Relaxed structures: Cs2PdH2

In Cs2PdH2, one Cs atom in 10 was replaced by Rb, Sr or Ba. All runs used one cell of 25 atoms, in which the atoms and the lattice relaxed.

Cs2PdH2 (I4/mmm), relaxed in B3LYP:
{"group": "I4/mmm", "cell": {"a": 4.667, "c": 13.749}, "sites": [["Cs", "4e", 0, 0, 0.3634], ["H", "4e", 0, 0, 0.1244], ["Pd", "2a", 0, 0, 0]]}

Rb substituting for Cs in Cs2PdH2 (I4/mmm), 1 in 10, relaxed in r2SCAN:
{"group": "I4", "cell": {"a": 10.01, "c": 13.312}, "sites": [["Cs", "2a", 0, 0, 0.9652], ["Cs", "8c", 0.0965, 0.698, 0.7378], ["Cs", "8c", 0.1013, 0.701, 0.4614], ["H", "2a", 0, 0, 0.4669], ["H", "2a", 0, 0, 0.7212], ["H", "8c", 0.098, 0.7132, 0.2283], ["H", "8c", 0.0997, 0.697, 0.9749], ["Pd", "2a", 0, 0, 0.5945], ["Pd", "8c", 0.099, 0.7047, 0.1018], ["Rb", "2a", 0, 0, 0.2353]]}

Rb substituting for Cs in Cs2PdH2 (I4/mmm), 1 in 10, relaxed in PBEsol:
{"group": "I4", "cell": {"a": 9.804, "c": 13.111}, "sites": [["Cs", "2a", 0, 0, 0.9657], ["Cs", "8c", 0.096, 0.6981, 0.7375], ["Cs", "8c", 0.1016, 0.7008, 0.4613], ["H", "2a", 0, 0, 0.4661], ["H", "2a", 0, 0, 0.7232], ["H", "8c", 0.0982, 0.713, 0.2296], ["H", "8c", 0.1002, 0.6964, 0.9733], ["Pd", "2a", 0, 0, 0.595], ["Pd", "8c", 0.0994, 0.7044, 0.1016], ["Rb", "2a", 0, 0, 0.2369]]}

Rb substituting for Cs in Cs2PdH2 (I4/mmm), 1 in 10, relaxed in B3LYP:
{"group": "I4", "cell": {"a": 10.393, "c": 13.646}, "sites": [["Cs", "2a", 0, 0, 0.9671], ["Cs", "8c", 0.0997, 0.6986, 0.7366], ["Cs", "8c", 0.1003, 0.7014, 0.4618], ["H", "2a", 0, 0, 0.4674], ["H", "2a", 0, 0, 0.7185], ["H", "8c", 0.0969, 0.7115, 0.2272], ["H", "8c", 0.0998, 0.6975, 0.9768], ["Pd", "2a", 0, 0, 0.5934], ["Pd", "8c", 0.0985, 0.7042, 0.1022], ["Rb", "2a", 0, 0, 0.235]]}

Rb substituting for Cs in Cs2PdH2 (I4/mmm), 1 in 10, relaxed in HSE06:
{"group": "I4", "cell": {"a": 10.118, "c": 13.437}, "sites": [["Cs", "2a", 0, 0, 0.9659], ["Cs", "8c", 0.0981, 0.6985, 0.7373], ["Cs", "8c", 0.1008, 0.7011, 0.4617], ["H", "2a", 0, 0, 0.4678], ["H", "2a", 0, 0, 0.7208], ["H", "8c", 0.0976, 0.7114, 0.2277], ["H", "8c", 0.0998, 0.6976, 0.9754], ["Pd", "2a", 0, 0, 0.5947], ["Pd", "8c", 0.0989, 0.7041, 0.1017], ["Rb", "2a", 0, 0, 0.2355]]}

Sr substituting for Cs in Cs2PdH2 (I4/mmm), 1 in 10, relaxed in r2SCAN:
{"group": "I4", "cell": {"a": 9.92, "c": 13.281}, "sites": [["Cs", "2a", 0, 0, 0.9419], ["Cs", "8c", 0.0962, 0.6965, 0.7384], ["Cs", "8c", 0.0978, 0.6975, 0.463], ["H", "2a", 0, 0, 0.4279], ["H", "2a", 0, 0, 0.6851], ["H", "8c", 0.0872, 0.7478, 0.2394], ["H", "8c", 0.1001, 0.7088, 0.9872], ["Pd", "2a", 0, 0, 0.5593], ["Pd", "8c", 0.093, 0.7299, 0.1133], ["Sr", "2a", 0, 0, 0.2201]]}

Sr substituting for Cs in Cs2PdH2 (I4/mmm), 1 in 10, relaxed in PBEsol:
{"group": "I4", "cell": {"a": 9.705, "c": 13.107}, "sites": [["Cs", "2a", 0, 0, 0.9425], ["Cs", "8c", 0.0947, 0.6968, 0.738], ["Cs", "8c", 0.0973, 0.697, 0.4632], ["H", "2a", 0, 0, 0.4267], ["H", "2a", 0, 0, 0.6859], ["H", "8c", 0.0885, 0.7445, 0.241], ["H", "8c", 0.1005, 0.7095, 0.9858], ["Pd", "2a", 0, 0, 0.5588], ["Pd", "8c", 0.0936, 0.7295, 0.1133], ["Sr", "2a", 0, 0, 0.2209]]}

Sr substituting for Cs in Cs2PdH2 (I4/mmm), 1 in 10, relaxed in HSE06:
{"group": "I4", "cell": {"a": 9.994, "c": 13.524}, "sites": [["Cs", "2a", 0, 0, 0.9493], ["Cs", "8c", 0.0975, 0.6974, 0.7347], ["Cs", "8c", 0.0993, 0.6988, 0.4616], ["H", "2a", 0, 0, 0.4273], ["H", "2a", 0, 0, 0.6805], ["H", "8c", 0.0854, 0.7504, 0.2388], ["H", "8c", 0.0993, 0.7057, 0.9908], ["Pd", "2a", 0, 0, 0.5566], ["Pd", "8c", 0.0917, 0.7294, 0.1148], ["Sr", "2a", 0, 0, 0.2234]]}

Ba substituting for Cs in Cs2PdH2 (I4/mmm), 1 in 10, relaxed in r2SCAN:
{"group": "I4", "cell": {"a": 9.978, "c": 13.333}, "sites": [["Ba", "2a", 0, 0, 0.2149], ["Cs", "2a", 0, 0, 0.9381], ["Cs", "8c", 0.0931, 0.6973, 0.7395], ["Cs", "8c", 0.0964, 0.6979, 0.4645], ["H", "2a", 0, 0, 0.4391], ["H", "2a", 0, 0, 0.6945], ["H", "8c", 0.094, 0.7278, 0.2372], ["H", "8c", 0.0985, 0.713, 0.9843], ["Pd", "2a", 0, 0, 0.569], ["Pd", "8c", 0.0954, 0.7226, 0.1106]]}

Ba substituting for Cs in Cs2PdH2 (I4/mmm), 1 in 10, relaxed in PBEsol:
{"group": "I4", "cell": {"a": 9.765, "c": 13.133}, "sites": [["Ba", "2a", 0, 0, 0.2148], ["Cs", "2a", 0, 0, 0.9376], ["Cs", "8c", 0.0932, 0.6975, 0.7396], ["Cs", "8c", 0.0958, 0.6977, 0.4646], ["H", "2a", 0, 0, 0.4376], ["H", "2a", 0, 0, 0.6957], ["H", "8c", 0.0946, 0.7253, 0.2388], ["H", "8c", 0.0988, 0.7143, 0.9828], ["Pd", "2a", 0, 0, 0.5686], ["Pd", "8c", 0.0956, 0.7228, 0.1106]]}

Ba substituting for Cs in Cs2PdH2 (I4/mmm), 1 in 10, relaxed in HSE06:
{"group": "I4", "cell": {"a": 10.05, "c": 13.554}, "sites": [["Ba", "2a", 0, 0, 0.2182], ["Cs", "2a", 0, 0, 0.9434], ["Cs", "8c", 0.0938, 0.6976, 0.7365], ["Cs", "8c", 0.0984, 0.699, 0.4636], ["H", "2a", 0, 0, 0.4401], ["H", "2a", 0, 0, 0.6923], ["H", "8c", 0.0925, 0.7314, 0.2363], ["H", "8c", 0.0976, 0.7108, 0.9867], ["Pd", "2a", 0, 0, 0.5682], ["Pd", "8c", 0.0943, 0.7231, 0.1113]]}
